Relaxed crystal structures

AgNiCl4 (P1), relaxed in r2SCAN+U:
{"group": "P1", "cell": {"a": 7.338, "b": 10.725, "c": 5.992, "alpha": 87.12, "beta": 89.98, "gamma": 61.58}, "sites": [["Ag", "1a", 0, 0, 0], ["Ag", "1a", 0.5122, -0.0007, 0.0095], ["Ag", "1a", -0.006, 0.3372, 0.026], ["Ni", "1a", 0.4914, 0.34, 0.0226], ["Ni", "1a", 0.0313, 0.663, 0.0017], ["Ni", "1a", 0.5232, 0.665, -0.0014], ["Cl", "1a", 0.1235, 0.1153, 0.261], ["Cl", "1a", 0.616, 0.1277, 0.2615], ["Cl", "1a", 0.1946, 0.4602, 0.2475], ["Cl", "1a", 0.6638, 0.4474, 0.2339], ["Cl", "1a", 0.2078, 0.7672, 0.2167], ["Cl", "1a", 0.7086, 0.7607, 0.221], ["Cl", "1a", 0.3139, 0.2386, 0.7986], ["Cl", "1a", 0.7778, 0.2263, 0.7807], ["Cl", "1a", 0.3525, 0.5586, 0.7885], ["Cl", "1a", 0.8477, 0.5627, 0.7887], ["Cl", "1a", 0.3942, 0.8751, 0.7625], ["Cl", "1a", 0.8923, 0.8684, 0.7575]]}

NiPd2Cl6 (C2/m), relaxed in r2SCAN+U:
{"group": "C2/m", "cell": {"a": 18.871, "b": 3.606, "c": 5.961, "beta": 89.68}, "sites": [["Ni", "2a", 0, 0, 0], ["Pd", "4i", 0.665, 0, 0], ["Cl", "4i", 0.551, 0, 0.2234], ["Cl", "4i", 0.2223, 0, 0.2329], ["Cl", "4i", 0.894, 0, 0.2283]]}

Ni3Pd2Cl10 (C2/m), relaxed in r2SCAN+U:
{"group": "C2/m", "cell": {"a": 30.966, "b": 3.552, "c": 6, "beta": 89.6}, "sites": [["Ni", "2a", 0, 0, 0], ["Ni", "4i", 0.5972, 0, -0.0012], ["Pd", "4i", 0.198, 0, -0.001], ["Cl", "4i", 0.532, 0, 0.2195], ["Cl", "4i", 0.1285, 0, 0.2217], ["Cl", "4i", 0.7333, 0, 0.2332], ["Cl", "4i", 0.3383, 0, 0.2303], ["Cl", "4i", 0.9349, 0, 0.2206]]}
